Relaxed structures from a DFT study of interstitial H near the interface of monoclinic HfO2(001) on amorphous SiO2

They can include metastable forms and reference structures, such as a clean host or a free molecule. Learned potentials proposed many of the starting structures, and made any amorphous part.

A periodic cell (HHf50O178Si39, charge -1), relaxed in r2SCAN:
268
Lattice="11.4649 0 0 0.1224 11.5557 0 0 0 26.6217" pbc="T T T"
O 10.56 1.806 0.118
O 0.54 4.09 0.074
O 2.872 8.658 0.08
O 7.93 8.835 0.084
O 3.469 11.33 0.082
O 1.187 6.742 0.216
O 6.176 4.359 0.332
O 2.722 2.289 0.418
O 9.668 5.335 0.548
O 0.581 9.324 0.521
O 7.466 0.225 0.602
O 5.419 7.066 0.725
Hf 5.691 11.427 0.691
Hf 3.517 6.799 0.968
Hf 9.985 9.024 0.984
Hf 0.793 2.26 1.264
Hf 9.13 0.772 1.406
Hf 4.641 3.169 1.403
Hf 7.887 4.528 1.528
Hf 0.12 5.598 1.604
Hf 2.411 10.107 1.557
O 3.516 4.897 1.712
Hf 6.793 8.014 1.672
O 1.216 0.333 1.778
O 8.308 2.623 1.76
O 5.85 9.773 1.89
O 10.641 7.38 2.025
O 5.392 1.4 2.325
O 10.165 10.696 2.391
O 7.769 6.309 2.468
O 0.876 3.805 2.563
O 3.278 8.351 2.561
O 5.969 3.993 2.715
O 8.614 8.724 2.715
O 10.832 1.752 2.764
O 1.659 6.285 2.849
O 3.83 10.941 2.807
O 3.419 2.8 3.143
O 10.248 5.102 3.204
O 8.151 0.583 3.27
O 1.243 9.739 3.268
O 5.862 7.58 3.473
Hf 7.216 2.459 3.622
Hf 0.235 0.013 3.666
Hf 2.631 4.629 3.695
Hf 9.486 7.012 3.726
Hf 4.855 9.342 3.752
Hf 4.004 1.054 4.011
Hf 6.401 5.596 4.111
Hf 1.778 7.947 4.135
Hf 8.674 10.357 4.081
Hf 10.867 3.365 4.182
O 1.961 0.766 4.431
O 4.336 5.349 4.473
O 6.667 10.048 4.455
O 8.946 2.917 4.63
O 11.238 7.557 4.583
O 5.874 1.366 5.024
O 10.56 10.573 5.047
O 1.329 3.653 5.109
O 8.287 5.946 5.153
O 3.657 8.26 5.157
O 11.202 1.475 5.363
O 6.643 3.812 5.372
O 2.087 6.098 5.424
O 8.961 8.414 5.375
O 4.393 10.739 5.355
O 3.609 2.105 5.865
O 1.375 9.005 5.921
O 8.299 11.333 5.931
O 10.532 4.427 5.971
O 5.997 6.587 6.023
Hf 1.628 1.746 6.283
Hf 8.52 4.069 6.348
Hf 3.985 6.352 6.341
Hf 10.862 8.639 6.341
Hf 6.301 10.992 6.278
Hf 9.925 0.444 6.706
Hf 5.351 2.749 6.679
Hf 3.132 9.661 6.737
Hf 0.812 5.085 6.787
Hf 7.712 7.35 6.768
O 4.404 4.541 7.143
O 6.731 9.141 7.092
O 2.185 11.465 7.063
O 9.043 2.273 7.198
O 11.351 6.88 7.249
O 10.903 10.302 7.644
O 6.246 1.068 7.659
O 1.677 3.37 7.717
O 8.605 5.668 7.794
O 4.033 7.966 7.756
O 4.806 10.538 7.935
O 0.135 1.3 7.967
O 7.043 3.639 7.989
O 2.478 5.925 8.046
O 9.377 8.211 8.033
O 8.842 0.092 8.524
O 4.286 2.422 8.515
O 2.028 9.303 8.505
O 11.176 4.719 8.635
O 6.678 7.039 8.679
Hf 7.94 1.889 8.906
Hf 5.691 8.819 8.924
Hf 1.117 11.123 8.876
Hf 3.351 4.211 8.959
Hf 10.257 6.529 9.062
Hf 4.731 0.608 9.276
Hf 9.404 9.847 9.344
Hf 0.185 2.904 9.37
Hf 7.129 5.216 9.424
Hf 2.522 7.559 9.436
O 2.739 0.242 9.688
O 7.419 9.536 9.727
O 9.667 2.43 9.905
O 5.122 4.89 9.863
O 0.558 7.114 9.924
O 11.281 10.131 10.204
O 6.613 0.841 10.258
O 2.047 3.176 10.306
O 8.985 5.396 10.424
O 4.448 7.736 10.389
O 7.357 3.302 10.537
O 5.164 10.233 10.512
O 0.491 0.995 10.552
O 2.853 5.602 10.636
O 9.714 7.926 10.73
O 4.343 1.635 11.071
O 2.133 8.864 11.104
O 8.99 10.966 11.138
O 11.28 3.882 11.269
Hf 2.342 1.212 11.528
O 6.736 6.13 11.522
Hf 9.241 3.637 11.594
Hf 4.733 5.929 11.617
Hf 7.085 10.458 11.597
Hf 0.143 8.27 11.699
Hf 6.158 2.2 11.79
Hf 10.772 11.547 11.824
Hf 3.872 9.478 11.892
Hf 1.585 4.595 12.022
Hf 8.446 7.03 12.356
O 7.566 8.763 12.377
O 3.065 11.16 12.381
O 5.036 3.855 12.496
O 1.49 6.898 12.565
O 11.032 9.852 12.714
O 9.667 1.655 12.815
O 2.562 2.894 12.85
O 7.231 0.672 12.884
O 4.03 7.74 13.013
O 0.718 0.669 13.147
O 7.633 3.079 13.054
O 9.392 4.935 13.109
O 5.491 10.499 13.089
O 10.514 7.082 13.17
O 3.319 5.41 13.269
Si 4.021 3.097 13.54
O 4.794 1.589 13.619
Si 8.272 1.709 13.649
Si 2.741 6.899 13.584
O 0.524 4.8 13.666
Si 10.63 5.597 13.935
Si 5.05 0.036 14.238
O 8.096 6.925 14.349
O 1.619 9.825 14.265
Si 0.851 11.293 14.456
O 3.903 3.523 15.053
O 2.314 7.402 15.072
O 3.957 11.003 15.092
O 10.809 11.039 15.059
O 8.218 1.679 15.277
O 6.154 0.239 15.395
O 10.452 5.415 15.541
Si 1.612 8.793 15.528
O 8.956 9.132 15.538
O 1.55 0.416 15.706
Si 8.234 7.673 15.747
O 11.521 8.636 15.923
Si 10.356 9.78 15.985
Si 6.905 1.382 16.232
Si 2.917 11.111 16.305
O 6.01 2.736 16.436
O 6.771 7.855 16.394
Si 4.618 3.583 16.483
O 2.432 9.595 16.692
O 4.799 5.158 16.782
O 9.036 6.917 16.973
Si 10.27 5.882 17.071
O 3.539 2.97 17.509
O 10.245 10.321 17.491
O 3.437 0.312 17.57
O 0.147 6.619 17.599
O 4.576 7.718 17.638
O 7.225 0.782 17.701
Si 6.091 8.317 17.766
Si 4.201 6.157 17.913
O 6.334 9.903 17.856
O 2.619 5.996 18.081
O 10.036 4.698 18.201
Si 3.095 1.687 18.366
O 1.518 1.699 18.689
Si 7.048 11.079 18.708
Si 1.22 6.383 18.773
Si 10.082 10.575 19.061
O 6.654 7.693 19.171
O 4.946 5.684 19.268
O 10.756 0.367 19.447
O 8.484 10.677 19.368
O 1.39 7.719 19.647
O 3.997 1.737 19.689
Si 10.729 4.387 19.667
O 0.678 5.181 19.71
Si 0.399 1.468 19.843
O 10.778 9.369 19.897
O 5.96 11.379 19.864
O 11.03 2.837 19.967
Si 6.141 6.433 20.047
O 7.377 5.434 20.277
O 1.836 10.146 20.445
Si 0.758 8.924 20.495
Si 4.84 0.79 20.681
O 9.804 4.875 20.904
O 1.199 1.018 21.201
O 5.868 1.719 21.498
Si 8.332 5.027 21.52
O 5.497 6.822 21.494
O 3.697 0.003 21.555
Si 2.212 11.251 21.588
O 5.235 4.197 21.974
O 0.571 8.49 22.046
O 7.765 3.611 22.135
Si 6.267 3.007 22.364
Si 5.054 5.696 22.574
O 8.288 6.233 22.622
O 1.733 10.613 23.017
O 3.561 5.823 23.11
Si 0.749 9.345 23.412
O 6.073 2.486 23.892
O 6.041 5.811 23.858
O 10.771 9.837 23.918
Si 7.421 6.639 23.952
O 7.088 8.188 24.217
O 10.087 0.717 24.334
O 11.271 2.962 24.437
O 1.728 4.65 24.373
O 8.269 10.408 24.474
O 3.559 1.421 24.572
Si 3.225 5.178 24.573
O 1.322 8.414 24.597
O 10.732 5.49 24.77
Si 9.791 10.768 24.792
Si 4.819 2.422 24.897
O 4.191 3.908 24.944
Si 0.346 4.343 25.088
Si 11.113 1.573 25.204
O 8.188 6.057 25.243
Si 7.255 9.422 25.286
O 1.131 0.93 25.541
O 3.465 6.233 25.704
O 5.926 10.21 25.696
Si 9.702 6.219 25.786
Si 2.728 1.052 25.93
O 10.167 7.73 26.004
H 6.089 4.764 26.083
Si 1.366 8.23 26.203
O 5.271 1.896 26.369
O 9.973 10.752 26.403

A periodic cell (HHf50O178Si39, net moment 1 μB), relaxed in r2SCAN:
268
Lattice="11.4649 0 0 0.1224 11.5557 0 0 0 26.6217" pbc="T T T"
O 10.498 1.843 0.121
O 0.543 4.095 0.07
O 2.849 8.652 0.097
O 7.936 8.836 0.108
O 3.441 11.326 0.082
O 1.157 6.762 0.223
O 6.166 4.148 0.311
H 6.653 6.314 0.292
O 2.789 2.302 0.517
O 9.636 5.332 0.492
O 0.568 9.341 0.524
O 7.444 0.239 0.653
Hf 5.67 11.374 0.715
O 5.294 7.103 0.837
Hf 3.366 6.753 1.021
Hf 9.979 9.034 0.985
Hf 0.787 2.24 1.232
Hf 7.766 4.524 1.259
Hf 9.116 0.798 1.411
Hf 4.736 3.179 1.395
Hf 0.099 5.584 1.593
Hf 2.407 10.11 1.55
Hf 6.843 7.924 1.669
O 1.197 0.323 1.78
O 8.317 2.701 1.812
O 3.61 4.866 1.766
O 5.889 9.694 1.893
O 10.618 7.361 2.01
O 5.485 1.449 2.381
O 10.13 10.696 2.406
O 0.909 3.785 2.555
O 7.772 6.148 2.551
O 3.278 8.371 2.582
O 8.605 8.672 2.73
O 3.896 10.97 2.747
O 10.822 1.753 2.75
O 6.293 4.028 2.832
O 1.72 6.287 2.773
O 3.545 2.841 3.246
O 10.329 5.122 3.239
O 8.154 0.572 3.302
O 1.251 9.746 3.278
O 5.91 7.571 3.513
Hf 0.216 0.008 3.662
Hf 7.149 2.304 3.693
Hf 2.63 4.607 3.702
Hf 9.492 6.983 3.733
Hf 4.862 9.338 3.735
Hf 3.988 1.043 4.036
Hf 1.783 7.944 4.138
Hf 8.672 10.308 4.101
Hf 10.865 3.352 4.167
Hf 6.329 5.681 4.205
O 1.948 0.779 4.412
O 8.861 3.05 4.514
O 4.325 5.389 4.482
O 6.664 10.039 4.46
O 11.242 7.556 4.566
O 5.877 1.316 5.045
O 1.319 3.63 5.107
O 10.556 10.552 5.052
O 8.237 5.932 5.159
O 3.66 8.242 5.163
O 11.158 1.469 5.343
O 4.38 10.719 5.339
O 6.61 3.781 5.399
O 2.061 6.077 5.404
O 8.959 8.39 5.38
O 3.606 2.035 5.915
O 1.374 8.975 5.923
O 8.288 11.294 5.939
O 10.508 4.38 5.973
O 5.961 6.582 6.079
Hf 1.602 1.732 6.291
Hf 10.861 8.619 6.348
Hf 6.287 10.958 6.301
Hf 8.489 4.055 6.365
Hf 3.929 6.354 6.381
Hf 9.913 0.413 6.717
Hf 5.326 2.744 6.725
Hf 3.122 9.651 6.745
Hf 0.783 5.061 6.793
Hf 7.711 7.342 6.807
O 2.147 11.441 7.043
O 8.979 2.233 7.138
O 4.366 4.526 7.139
O 6.718 9.117 7.1
O 11.324 6.854 7.238
O 10.89 10.271 7.649
O 6.221 1.043 7.666
O 1.661 3.349 7.716
O 8.587 5.645 7.796
O 4.013 7.952 7.773
O 4.787 10.518 7.933
O 0.11 1.286 7.954
O 7.024 3.623 8.006
O 2.452 5.917 8.041
O 9.359 8.19 8.036
O 8.84 0.081 8.529
O 2.015 9.294 8.509
O 4.288 2.428 8.551
O 11.166 4.706 8.633
O 6.681 7.034 8.701
Hf 7.921 1.869 8.913
Hf 5.674 8.804 8.948
Hf 1.098 11.109 8.881
Hf 3.329 4.205 8.979
Hf 10.24 6.512 9.078
Hf 4.714 0.593 9.291
Hf 0.17 2.889 9.378
Hf 9.391 9.827 9.362
Hf 7.11 5.202 9.451
Hf 2.504 7.554 9.458
O 2.716 0.245 9.672
O 7.4 9.54 9.722
O 9.646 2.436 9.876
O 5.101 4.887 9.864
O 0.539 7.101 9.924
O 11.272 10.122 10.209
O 6.601 0.834 10.26
O 2.034 3.168 10.307
O 8.975 5.386 10.428
O 4.439 7.728 10.398
O 0.468 0.986 10.548
O 7.343 3.288 10.547
O 5.143 10.227 10.516
O 2.835 5.597 10.64
O 9.697 7.923 10.723
O 4.327 1.609 11.08
O 2.121 8.842 11.11
O 8.976 10.951 11.142
O 11.263 3.858 11.269
Hf 2.321 1.2 11.534
O 6.718 6.102 11.525
Hf 9.225 3.617 11.606
Hf 4.713 5.913 11.638
Hf 7.068 10.453 11.606
Hf 0.125 8.254 11.71
Hf 6.14 2.187 11.803
Hf 10.759 11.533 11.835
Hf 3.865 9.461 11.907
Hf 1.565 4.583 12.037
Hf 8.422 7.016 12.366
O 7.533 8.745 12.36
O 3.038 11.139 12.363
O 5.012 3.842 12.497
O 1.471 6.881 12.574
O 11.009 9.833 12.716
O 9.646 1.65 12.807
O 2.543 2.879 12.85
O 7.218 0.659 12.887
O 4.017 7.709 13.012
O 0.705 0.657 13.146
O 7.613 3.065 13.062
O 9.368 4.922 13.109
O 5.47 10.492 13.093
O 10.49 7.066 13.159
O 3.293 5.389 13.278
Si 4 3.082 13.549
O 4.78 1.577 13.618
Si 2.722 6.882 13.597
Si 8.255 1.697 13.659
O 0.494 4.781 13.664
Si 10.605 5.587 13.938
Si 5.036 0.027 14.25
O 8.068 6.918 14.343
O 1.605 9.822 14.264
Si 0.84 11.29 14.465
O 3.877 3.502 15.059
O 2.299 7.4 15.076
O 3.936 10.997 15.091
O 10.793 11.036 15.052
O 8.205 1.667 15.283
O 6.141 0.233 15.399
O 10.434 5.426 15.54
Si 1.595 8.792 15.532
O 8.941 9.123 15.514
O 1.537 0.417 15.708
Si 8.204 7.674 15.742
O 11.503 8.632 15.913
Si 10.335 9.774 15.978
Si 6.889 1.378 16.242
Si 2.903 11.111 16.313
O 5.996 2.734 16.431
O 6.739 7.875 16.375
Si 4.602 3.58 16.487
O 2.41 9.597 16.696
O 4.771 5.161 16.761
O 8.995 6.91 16.966
Si 10.237 5.886 17.072
O 3.53 2.972 17.521
O 10.214 10.309 17.483
O 3.429 0.315 17.57
O 0.098 6.64 17.613
O 4.545 7.718 17.618
O 7.202 0.777 17.71
Si 6.06 8.315 17.756
Si 4.162 6.16 17.89
O 6.306 9.9 17.867
O 2.576 6.006 18.041
O 10.013 4.685 18.181
Si 3.081 1.687 18.373
O 1.503 1.694 18.684
Si 7.027 11.073 18.718
Si 1.191 6.383 18.765
O 6.623 7.669 19.149
Si 10.062 10.567 19.055
O 4.89 5.676 19.249
O 10.741 0.357 19.433
O 8.465 10.668 19.37
Si 10.707 4.376 19.646
O 3.978 1.733 19.699
O 0.657 5.168 19.691
O 1.375 7.707 19.658
Si 0.379 1.462 19.832
O 10.764 9.362 19.889
O 5.944 11.377 19.878
O 11.005 2.827 19.955
Si 6.097 6.412 20.022
O 7.324 5.396 20.243
Si 0.741 8.919 20.492
O 1.821 10.139 20.454
Si 4.823 0.79 20.693
O 9.772 4.87 20.872
O 1.175 1.015 21.195
O 5.848 1.721 21.51
Si 8.299 5.024 21.48
O 5.458 6.808 21.469
O 3.676 0.005 21.567
Si 2.192 11.255 21.587
O 5.204 4.187 22.013
O 0.543 8.495 22.049
O 7.744 3.623 22.138
Si 6.254 3.005 22.38
O 8.264 6.265 22.547
Si 5.038 5.702 22.577
O 1.701 10.629 23.024
O 3.561 5.847 23.158
Si 0.731 9.351 23.407
O 6.042 5.847 23.838
O 6.096 2.454 23.906
Si 7.431 6.641 23.901
O 10.756 9.825 23.947
O 7.126 8.187 24.236
O 10.122 0.714 24.339
O 11.194 3.011 24.438
O 1.771 4.564 24.374
O 8.264 10.436 24.509
O 3.548 1.446 24.591
Si 3.25 5.147 24.597
O 1.317 8.423 24.594
O 10.833 5.566 24.763
Si 9.795 10.78 24.809
Si 4.848 2.418 24.914
O 4.218 3.894 24.952
Si 0.37 4.355 25.074
O 8.261 6.017 25.135
Si 11.083 1.627 25.216
Si 7.267 9.42 25.298
O 1.13 1.096 25.662
Si 9.736 6.245 25.734
O 5.93 10.193 25.729
O 3.416 6.173 25.774
Si 2.766 1.105 25.974
O 10.163 7.758 25.999
Si 1.345 8.249 26.194
O 5.236 1.813 26.386
O 9.962 10.778 26.427

A periodic cell (HHf50O178Si39, net moment 1 μB), relaxed in r2SCAN:
268
Lattice="11.4649 0 0 0.1224 11.5557 0 0 0 26.6217" pbc="T T T"
O 10.518 1.853 0.1
O 0.586 4.092 0.061
O 2.874 8.653 0.1
O 7.944 8.926 0.107
O 3.474 11.333 0.089
O 6.117 4.369 0.223
O 1.179 6.755 0.21
O 2.801 2.296 0.531
O 9.697 5.291 0.516
O 0.579 9.332 0.515
O 7.443 0.26 0.633
Hf 5.683 11.341 0.699
O 5.357 6.957 0.865
Hf 3.432 6.775 1.032
Hf 9.964 9.023 0.973
Hf 0.787 2.247 1.23
Hf 7.834 4.642 1.274
Hf 9.117 0.815 1.383
Hf 4.679 3.149 1.46
Hf 0.14 5.599 1.595
Hf 6.883 7.85 1.634
Hf 2.413 10.109 1.552
O 8.286 2.731 1.738
O 1.205 0.327 1.772
O 3.589 4.854 1.758
O 5.873 9.673 1.836
O 10.643 7.362 2.015
O 5.467 1.431 2.395
O 10.125 10.703 2.395
O 0.92 3.785 2.556
O 7.801 6.096 2.646
O 3.291 8.367 2.578
O 10.82 1.762 2.735
O 8.619 8.655 2.732
O 6.26 4.022 2.763
O 1.737 6.291 2.792
O 3.893 10.958 2.756
O 3.533 2.827 3.234
O 10.357 5.131 3.246
O 8.163 0.593 3.28
O 1.258 9.748 3.273
O 5.938 7.558 3.515
Hf 0.219 0.011 3.649
Hf 7.153 2.316 3.659
Hf 2.625 4.615 3.713
Hf 9.52 6.992 3.748
Hf 4.9 9.322 3.706
Hf 3.998 1.016 4.045
Hf 1.802 7.953 4.141
Hf 8.687 10.313 4.077
Hf 10.872 3.357 4.161
Hf 6.337 5.676 4.22
O 1.952 0.775 4.41
O 6.681 10.055 4.433
O 8.862 3.072 4.483
O 4.33 5.381 4.478
O 11.266 7.559 4.577
O 5.893 1.327 5.035
O 10.57 10.555 5.041
O 1.329 3.633 5.108
O 8.259 5.942 5.191
O 3.68 8.244 5.156
O 11.163 1.474 5.332
O 4.403 10.719 5.33
O 6.617 3.786 5.374
O 2.072 6.078 5.409
O 8.979 8.401 5.381
O 3.615 2.036 5.908
O 1.392 8.984 5.923
O 8.304 11.297 5.921
O 10.519 4.373 5.976
O 5.972 6.58 6.083
Hf 1.61 1.733 6.286
Hf 10.878 8.625 6.349
Hf 6.307 10.962 6.287
Hf 8.499 4.064 6.356
Hf 3.94 6.357 6.381
Hf 9.924 0.416 6.706
Hf 5.339 2.744 6.714
Hf 3.143 9.655 6.739
Hf 0.793 5.063 6.795
Hf 7.73 7.344 6.808
O 2.167 11.445 7.04
O 8.986 2.233 7.121
O 4.377 4.526 7.132
O 6.73 9.12 7.088
O 11.337 6.857 7.239
O 10.905 10.278 7.645
O 6.234 1.045 7.655
O 1.675 3.35 7.714
O 8.604 5.643 7.806
O 4.028 7.955 7.769
O 0.124 1.289 7.946
O 4.804 10.521 7.927
O 7.034 3.627 7.991
O 2.467 5.92 8.041
O 9.374 8.194 8.036
O 8.851 0.084 8.519
O 4.304 2.429 8.542
O 2.033 9.299 8.505
O 11.184 4.711 8.636
O 6.697 7.039 8.699
Hf 7.935 1.874 8.901
Hf 5.69 8.809 8.941
Hf 1.115 11.112 8.875
Hf 3.346 4.207 8.976
Hf 10.255 6.516 9.08
Hf 4.729 0.596 9.284
Hf 0.187 2.891 9.374
Hf 7.127 5.205 9.448
Hf 9.407 9.833 9.357
Hf 2.519 7.559 9.456
O 2.732 0.249 9.668
O 7.416 9.545 9.715
O 9.66 2.443 9.865
O 5.116 4.891 9.858
O 0.556 7.104 9.924
O 11.288 10.126 10.205
O 6.617 0.839 10.251
O 2.051 3.171 10.305
O 8.991 5.391 10.431
O 4.455 7.733 10.394
O 0.484 0.99 10.543
O 7.358 3.293 10.538
O 5.16 10.231 10.511
O 2.852 5.6 10.639
O 9.714 7.926 10.724
O 4.343 1.614 11.074
O 2.137 8.846 11.109
O 8.993 10.955 11.137
O 11.28 3.858 11.268
Hf 2.338 1.205 11.53
O 6.733 6.107 11.522
Hf 9.242 3.622 11.6
Hf 4.729 5.917 11.634
Hf 7.084 10.457 11.6
Hf 0.141 8.256 11.71
Hf 6.156 2.191 11.796
Hf 10.777 11.535 11.832
Hf 3.882 9.465 11.903
Hf 1.582 4.586 12.035
Hf 8.438 7.019 12.365
O 7.548 8.749 12.355
O 3.056 11.144 12.359
O 5.029 3.847 12.493
O 1.488 6.885 12.575
O 11.026 9.836 12.714
O 9.663 1.652 12.801
O 2.562 2.883 12.848
O 7.234 0.663 12.881
O 4.034 7.713 13.008
O 0.724 0.662 13.141
O 7.63 3.068 13.053
O 9.383 4.923 13.107
O 5.488 10.496 13.088
O 10.507 7.067 13.159
O 3.311 5.393 13.278
Si 4.019 3.088 13.547
O 4.799 1.583 13.613
Si 2.74 6.887 13.596
Si 8.272 1.7 13.652
O 0.51 4.783 13.663
Si 10.62 5.587 13.938
Si 5.056 0.033 14.246
O 8.088 6.927 14.344
O 1.625 9.829 14.263
Si 0.862 11.298 14.463
O 3.898 3.506 15.059
O 2.32 7.407 15.075
O 3.956 11.004 15.088
O 10.816 11.044 15.052
O 8.224 1.672 15.276
O 6.161 0.238 15.395
O 10.445 5.42 15.54
Si 1.618 8.8 15.532
O 8.965 9.133 15.512
O 1.56 0.425 15.706
Si 8.23 7.684 15.742
O 11.526 8.641 15.917
Si 10.358 9.783 15.979
Si 6.91 1.383 16.238
Si 2.926 11.119 16.311
O 6.017 2.74 16.427
O 6.768 7.888 16.38
Si 4.624 3.586 16.486
O 2.434 9.604 16.694
O 4.797 5.166 16.764
O 9.026 6.923 16.965
Si 10.261 5.89 17.071
O 3.554 2.98 17.524
O 10.236 10.319 17.483
O 3.452 0.324 17.568
O 0.135 6.631 17.599
O 4.574 7.723 17.626
O 7.223 0.784 17.706
Si 6.087 8.326 17.761
Si 4.194 6.163 17.899
O 6.32 9.912 17.877
O 2.61 6.007 18.058
O 10.031 4.699 18.192
Si 3.104 1.694 18.375
O 1.526 1.699 18.686
Si 7.048 11.086 18.721
Si 1.217 6.387 18.764
Si 10.083 10.576 19.056
O 6.659 7.679 19.151
O 4.93 5.684 19.255
O 10.762 0.366 19.434
O 8.486 10.679 19.37
O 1.391 7.718 19.648
O 3.998 1.74 19.702
Si 10.729 4.386 19.654
O 0.678 5.18 19.697
Si 0.401 1.469 19.834
O 10.782 9.371 19.891
O 5.975 11.4 19.888
O 11.03 2.836 19.956
Si 6.135 6.424 20.027
O 7.361 5.411 20.257
Si 0.76 8.925 20.491
O 1.84 10.145 20.453
Si 4.841 0.801 20.702
O 9.801 4.874 20.889
O 1.196 1.02 21.198
O 5.848 1.734 21.54
Si 8.327 5.028 21.496
O 5.498 6.828 21.474
O 3.694 0.009 21.569
Si 2.21 11.258 21.588
O 5.233 4.212 22.023
O 0.567 8.496 22.046
O 7.766 3.623 22.143
Si 6.272 3.021 22.394
Si 5.061 5.729 22.58
O 8.286 6.256 22.577
O 1.722 10.629 23.025
O 3.578 5.885 23.141
Si 0.754 9.348 23.408
O 6.12 2.495 23.931
O 6.045 5.874 23.861
Si 7.454 6.64 23.929
O 10.78 9.819 23.951
O 10.162 0.716 24.32
O 7.179 8.191 24.255
O 11.25 3.01 24.422
O 1.764 4.641 24.354
O 8.289 10.464 24.482
O 3.599 1.452 24.625
Si 3.25 5.193 24.579
O 1.345 8.418 24.593
O 10.806 5.547 24.776
Si 9.821 10.787 24.8
Si 4.869 2.458 24.937
O 4.209 3.923 24.926
Si 0.383 4.367 25.073
Si 11.116 1.629 25.201
O 8.245 5.969 25.17
Si 7.294 9.456 25.287
O 1.158 1.089 25.655
O 5.939 10.226 25.672
O 3.47 6.196 25.768
Si 9.723 6.228 25.762
Si 2.783 1.103 25.983
O 10.15 7.742 26
Si 1.37 8.245 26.194
O 5.284 1.921 26.429
O 9.981 10.79 26.419
H 5.752 5.184 26.46
